Relaxed structures: Pmc21 ScAlN2(110) [wurtzite (10-10)] on R-3c AlF3(10-14)

1 cell of ScAlN2(110) on 1 of AlF3(10-14), with [001] along [1-210]; the film is strained by +2.1% and −2.8% in the plane and +0.2% along its normal. The learned potential PET-MAD placed the film on the substrate, for up to three pairs of terminations. DFT then relaxed up to 6 Å on each side of the interface, with the rest of the substrate held and the rest of the film rigid, and the same atoms of each slab alone.

The interface (30 Al, 48 F, 28 N and 14 Sc atoms), relaxed in r2SCAN+rVV10:
120
Lattice="4.7951 0 0 0 6.9255 0 0 0 53.76" pbc="T T F"
F 3.118 4.708 7.236
F 1.64 1.26 7.256
Al 2.352 1.037 8.726
Al 2.439 4.495 8.721
F 2.897 2.757 8.825
F 1.907 6.22 8.823
F 3.873 0.62 9.584
F 0.923 4.078 9.584
F 1.403 1.332 10.193
F 3.395 4.795 10.184
Al 0.021 4.331 11.149
Al 4.773 0.869 11.151
F 4.292 2.608 11.172
F 0.5 6.071 11.171
F 3.322 0.449 12.116
F 1.47 3.911 12.118
F 0.932 1.129 12.668
F 3.861 4.591 12.666
Al 2.398 0.713 13.645
F 2.882 2.445 13.645
Al 2.398 4.176 13.645
F 1.913 5.907 13.645
F 3.839 0.306 14.64
F 0.957 3.769 14.64
F 1.441 0.977 15.144
F 3.354 4.44 15.144
Al 0 0.571 16.14
F 4.311 2.302 16.14
Al 0 4.033 16.14
F 0.484 5.765 16.14
F 3.354 0.164 17.135
F 1.441 3.627 17.135
F 0.957 0.835 17.639
F 3.839 4.298 17.639
Al 2.398 0.428 18.634
F 2.882 2.159 18.634
Al 2.398 3.891 18.634
F 1.913 5.622 18.634
F 3.839 0.021 19.629
F 0.957 3.484 19.629
F 1.441 0.692 20.133
F 3.354 4.155 20.133
Al 0 0.285 21.128
F 4.311 2.017 21.128
Al 0 3.748 21.128
F 0.484 5.479 21.128
F 1.454 3.355 22.123
F 3.317 6.802 22.078
F 0.949 0.538 22.643
F 3.846 4.01 22.637
Al 2.398 0.136 23.62
F 2.884 1.858 23.619
Al 2.414 3.587 23.64
F 1.942 5.327 23.678
F 3.956 6.708 24.441
F 0.949 3.118 24.577
F 3.423 3.796 25.145
F 1.437 0.417 25.207
F 0.615 5.117 25.984
Al 4.699 6.761 26.087
F 4.284 1.631 26.192
Al 0.091 3.397 26.159
F 3.078 6.049 26.47
F 1.792 2.903 26.818
N 4.416 3.587 28.024
N 0.138 6.797 28.095
Sc 2.331 6.803 28.122
Al 2.618 3.386 28.308
Sc 0.078 1.763 29.022
N 2.1 4.993 29.033
Al 0.201 5.091 29.012
N 2.315 1.733 29.192
Sc 2.507 5.124 31.025
N 4.671 5.063 30.958
Al 2.636 1.731 31.068
N 4.53 1.839 31.064
N 2.12 3.32 31.899
Al 0.228 3.41 31.945
Sc 0.115 0.044 31.98
N 2.292 0.082 32.029
Al 2.631 0.074 33.938
N 4.693 3.409 33.865
Sc 2.515 3.457 33.889
N 4.521 0.16 33.998
Al 0.235 1.748 34.848
N 2.124 1.662 34.789
Sc 0.119 5.292 34.896
N 2.297 5.339 34.921
N 4.693 1.749 36.768
Sc 2.515 1.797 36.792
Al 2.631 5.34 36.841
N 4.521 5.425 36.9
N 2.124 0.002 37.691
Al 0.235 0.088 37.751
Sc 0.119 3.631 37.799
N 2.297 3.679 37.824
Sc 2.515 0.137 39.695
N 4.693 0.088 39.671
Al 2.631 3.68 39.744
N 4.521 3.765 39.803
N 2.124 5.268 40.594
Sc 0.119 1.971 40.702
N 2.297 2.019 40.726
Al 0.235 5.353 40.654
Al 2.619 2.013 42.646
N 4.695 5.337 42.559
Sc 2.506 5.383 42.604
N 4.52 2.1 42.715
N 2.124 3.588 43.513
Al 0.242 3.703 43.521
Sc 0.107 0.277 43.552
N 2.281 0.358 43.589
N 4.698 3.724 45.452
Al 2.583 0.334 45.569
N 4.488 0.388 45.59
Sc 2.514 3.718 45.557
Al 0.34 2.019 46.058
N 2.089 1.917 46.41
N 2.186 5.608 46.384
Sc 0.168 5.553 46.517

The strained slab of Pmc21 ScAlN2(110) [wurtzite (10-10)] alone (14 Al, 28 N and 14 Sc atoms), relaxed in r2SCAN+rVV10:
56
Lattice="4.7951 0 0 0 6.9255 0 0 0 32" pbc="T T F"
Sc 2.583 6.804 6.79
N 4.487 3.511 6.895
N 4.579 6.744 6.943
Al 2.737 3.409 7.231
Sc 0.127 1.709 7.747
N 2.09 5.042 7.702
Al 0.194 5.089 7.736
N 2.296 1.705 7.845
N 4.679 5.068 9.71
Sc 2.512 5.153 9.733
Al 2.646 1.727 9.776
N 4.524 1.842 9.789
N 2.128 3.329 10.584
Sc 0.115 0.047 10.685
N 2.295 0.091 10.734
Al 0.229 3.416 10.65
Al 2.636 0.075 12.643
N 4.697 3.409 12.57
Sc 2.519 3.458 12.594
N 4.525 0.16 12.702
N 2.128 1.663 13.493
Al 0.239 1.749 13.552
Sc 0.124 5.292 13.601
N 2.301 5.34 13.625
N 4.697 1.749 15.473
Sc 2.519 1.797 15.496
Al 2.636 5.34 15.545
N 4.525 5.426 15.605
N 2.128 0.003 16.396
Al 0.239 0.088 16.455
Sc 0.124 3.632 16.503
N 2.301 3.679 16.528
Sc 2.519 0.137 18.399
N 4.697 0.089 18.375
Al 2.636 3.68 18.448
N 4.525 3.765 18.508
N 2.128 5.268 19.298
Sc 0.124 1.972 19.406
N 2.301 2.019 19.431
Al 0.239 5.354 19.358
N 4.699 5.338 21.264
Sc 2.51 5.384 21.308
Al 2.623 2.013 21.351
N 4.525 2.1 21.419
N 2.128 3.588 22.217
Al 0.247 3.704 22.225
Sc 0.111 0.277 22.257
N 2.286 0.358 22.294
N 4.702 3.724 24.156
Al 2.588 0.335 24.274
N 4.492 0.388 24.294
Sc 2.518 3.718 24.261
Al 0.344 2.02 24.762
N 2.093 1.917 25.114
N 2.19 5.608 25.088
Sc 0.173 5.553 25.221

The interface (30 Al, 48 F, 28 N and 14 Sc atoms), relaxed in r2SCAN+rVV10:
120
Lattice="4.7951 0 0 0 6.9255 0 0 0 53.76" pbc="T T F"
F 2.07 1.108 7.09
F 3.202 4.782 7.326
Al 2.38 1 8.7
F 2.834 2.754 8.82
Al 2.411 4.502 8.757
F 1.82 6.205 8.84
F 3.875 0.606 9.595
F 0.88 4.073 9.594
F 1.381 1.327 10.147
F 3.361 4.785 10.226
Al 4.777 0.862 11.159
F 4.283 2.594 11.178
Al 0.012 4.321 11.17
F 0.49 6.06 11.192
F 3.314 0.455 12.127
F 1.481 3.909 12.129
F 0.957 1.135 12.657
F 3.853 4.587 12.683
Al 2.398 0.713 13.663
F 2.882 2.445 13.663
Al 2.398 4.176 13.663
F 1.913 5.907 13.663
F 3.839 0.306 14.658
F 0.957 3.769 14.658
F 1.441 0.977 15.162
F 3.354 4.44 15.162
Al 0 0.571 16.157
F 4.311 2.302 16.157
Al 0 4.033 16.157
F 0.484 5.765 16.157
F 3.354 0.164 17.153
F 1.441 3.627 17.153
F 0.957 0.835 17.657
F 3.839 4.298 17.657
Al 2.398 0.428 18.652
F 2.882 2.159 18.652
Al 2.398 3.891 18.652
F 1.913 5.622 18.652
F 3.839 0.021 19.647
F 0.957 3.484 19.647
F 1.441 0.692 20.151
F 3.354 4.155 20.151
Al 0 0.285 21.146
F 4.311 2.017 21.146
Al 0 3.748 21.146
F 0.484 5.479 21.146
F 1.458 3.35 22.131
F 3.524 6.845 22.376
F 1.125 0.612 22.49
F 3.825 3.997 22.659
F 1.926 5.377 23.626
Al 2.337 0.193 23.724
Al 2.368 3.645 23.662
F 2.852 1.919 23.82
F 0.82 3.332 24.528
F 0.951 0.468 24.819
F 3.422 6.699 25.143
F 3.332 3.985 25.226
Al 0.017 3.546 26.169
F 0.53 5.271 26.165
Al 0.002 0.088 26.307
F 4.253 1.84 26.293
F 1.643 2.936 26.643
F 1.697 0.415 26.983
N 4.406 3.727 28.224
N 4.233 6.892 28.178
Sc 2.331 3.637 28.312
Al 2.439 0.137 28.51
Sc 4.696 1.8 29.143
N 1.866 5.448 29.176
Al 4.774 5.369 29.15
N 2.081 1.806 29.354
N 4.45 5.396 31.109
N 4.315 1.696 31.189
Al 2.423 1.804 31.218
Sc 2.282 5.332 31.172
N 1.902 0.215 32.044
Al 0.009 0.127 32.083
Sc 4.689 3.49 32.121
N 2.074 3.45 32.175
Sc 2.296 0.081 34.032
N 4.474 0.129 34.008
N 4.303 3.378 34.141
Al 2.413 3.463 34.081
N 1.906 1.875 34.931
Al 0.017 1.789 34.991
Sc 4.696 5.172 35.039
N 2.078 5.124 35.064
Sc 2.296 1.741 36.935
N 4.474 1.789 36.911
N 4.303 5.038 37.043
Al 2.413 5.123 36.984
N 1.906 3.535 37.834
Al 0.017 3.45 37.894
Sc 4.696 6.832 37.942
N 2.078 6.784 37.966
Sc 2.296 3.401 39.837
N 4.474 3.449 39.814
N 4.303 6.698 39.946
Al 2.413 6.783 39.887
N 1.906 5.196 40.737
Sc 4.696 1.567 40.845
Al 0.017 5.11 40.796
N 2.078 1.519 40.869
Sc 2.288 5.08 42.747
N 4.477 5.126 42.702
Al 2.4 1.525 42.789
N 4.302 1.438 42.858
N 2.063 3.18 43.732
Sc 4.684 3.261 43.695
Al 0.024 6.76 43.664
N 1.905 6.875 43.656
N 4.479 6.739 45.595
N 4.269 3.15 45.733
Al 2.365 3.203 45.712
Sc 2.295 6.745 45.7
Al 0.122 1.518 46.201
N 1.967 4.855 46.527
N 1.87 1.621 46.553
Sc 4.745 4.91 46.659

The interface (30 Al, 48 F, 28 N and 14 Sc atoms), relaxed in r2SCAN+rVV10:
120
Lattice="4.7951 0 0 0 6.9255 0 0 0 53.76" pbc="T T F"
F 2.829 4.644 7.12
F 1.798 1.222 7.183
Al 2.382 1.036 8.707
Al 2.395 4.487 8.692
F 2.905 2.762 8.824
F 1.914 6.228 8.828
F 3.902 0.614 9.557
F 0.896 4.067 9.558
F 3.389 4.794 10.138
F 1.41 1.339 10.164
Al 4.785 0.865 11.125
Al 0.007 4.33 11.121
F 0.505 6.067 11.144
F 4.296 2.599 11.155
F 3.327 0.437 12.088
F 1.463 3.915 12.096
F 0.936 1.125 12.639
F 3.845 4.593 12.63
Al 2.398 0.713 13.617
F 2.882 2.445 13.617
Al 2.398 4.176 13.617
F 1.913 5.907 13.617
F 3.839 0.306 14.612
F 0.957 3.769 14.612
F 1.441 0.977 15.116
F 3.354 4.44 15.116
Al 0 0.571 16.111
F 4.311 2.302 16.111
Al 0 4.033 16.111
F 0.484 5.765 16.111
F 3.354 0.164 17.107
F 1.441 3.627 17.107
F 0.957 0.835 17.611
F 3.839 4.298 17.611
Al 2.398 0.428 18.606
F 2.882 2.159 18.606
Al 2.398 3.891 18.606
F 1.913 5.622 18.606
F 3.839 0.021 19.601
F 0.957 3.484 19.601
F 1.441 0.692 20.105
F 3.354 4.155 20.105
Al 0 0.285 21.1
F 4.311 2.017 21.1
Al 0 3.748 21.1
F 0.484 5.479 21.1
F 1.423 3.362 22.15
F 1.191 0.638 22.373
F 3.575 6.864 22.386
F 3.814 3.99 22.618
F 1.93 5.402 23.576
Al 2.312 0.218 23.67
Al 2.374 3.673 23.664
F 2.825 1.936 23.817
F 0.797 0.454 24.61
F 0.898 3.38 24.661
F 3.362 4.053 25.175
F 3.32 6.761 25.174
Al 4.78 0.236 26.195
Al 4.779 3.701 26.24
F 0.508 5.437 26.158
F 4.253 1.956 26.253
F 1.634 0.843 26.669
F 1.659 3.349 26.907
N 4.201 3.813 28.134
N 4.372 0.056 28.206
Sc 2.299 0.142 28.326
Al 2.402 3.64 28.446
Sc 4.663 1.995 29.114
N 1.828 5.241 29.144
Al 4.738 5.325 29.118
N 2.043 1.988 29.325
N 4.413 5.303 31.078
Sc 2.245 5.361 31.14
Al 2.387 1.977 31.188
N 4.279 2.082 31.16
N 1.864 3.561 32.018
N 2.038 0.325 32.14
Sc 4.651 0.285 32.089
Al 4.767 3.649 32.055
N 4.437 3.646 33.978
Sc 2.259 3.695 34.002
Al 2.376 0.312 34.051
N 4.265 0.398 34.11
N 1.869 1.9 34.901
Al 4.774 1.986 34.961
Sc 4.659 5.529 35.009
N 2.041 5.577 35.034
Sc 2.259 2.034 36.905
N 4.437 1.986 36.881
Al 2.376 5.577 36.954
N 4.265 5.663 37.013
N 1.869 0.24 37.804
Al 4.774 0.326 37.864
N 2.041 3.917 37.936
Sc 4.659 3.869 37.912
N 4.437 0.326 39.784
Sc 2.259 0.374 39.807
Al 2.376 3.917 39.856
N 4.265 4.003 39.916
N 1.869 5.505 40.707
Sc 4.659 2.209 40.815
N 2.041 2.256 40.839
Al 4.774 5.591 40.766
Sc 2.251 5.621 42.717
N 4.44 5.575 42.672
Al 2.363 2.25 42.759
N 4.265 2.338 42.828
N 1.868 3.825 43.626
Al 4.782 3.941 43.633
Sc 4.646 0.514 43.665
N 2.026 0.596 43.702
N 4.442 3.961 45.565
Al 2.328 0.572 45.682
N 4.232 0.625 45.703
Sc 2.258 3.955 45.67
Al 0.085 2.257 46.17
N 1.833 2.154 46.522
N 1.93 5.845 46.497
Sc 4.708 5.79 46.63
